Relaxed surfaces of NW7 (Amm2)

Miller indices refer to the conventional cell with roughly a = 16.3 Å, b = 3.1 Å, c = 4.6 Å. A slab's termination, or an adsorbate's site, needn't be the most stable one. Unless it was free, the lattice is the bulk crystal's, which may come from another functional.

A (100) slab (2 N and 14 W atoms), relaxed in r2SCAN:
16
Lattice="2.7639 0 0 -0.745 5.146 0 0 0 31.0589" pbc="T T F"
N 1.356 1.011 7.728
W 1.076 2.565 8.843
W 1.934 5.112 8.766
W 1.901 1.282 11.037
W 0.141 3.866 11.069
W 1.007 2.563 13.291
W -0.718 5.142 13.292
W 1.898 1.281 15.539
W 0.144 3.854 15.52
W 1.036 2.569 17.767
W 2.017 5.136 17.768
W 1.896 1.293 19.99
W 0.147 3.855 20.022
W -0.678 5.138 22.216
W 0.924 2.539 22.293
N -0.398 3.584 23.331

A (100) slab (1 N and 7 W atoms), relaxed in r2SCAN with the first 3 atoms held:
8
Lattice="2.7639 0 0 -1.0095 2.573 0 0 0 28.8152" pbc="T T F"
W -0.974 2.548 11.844
W 0.892 1.277 14.088
W 2.684 0.054 16.329
W -0.973 2.548 7.442
W 0.915 1.261 9.599
N 1.384 0.941 17.746
W 2.676 0.06 19.217
W 0.85 1.305 21.358
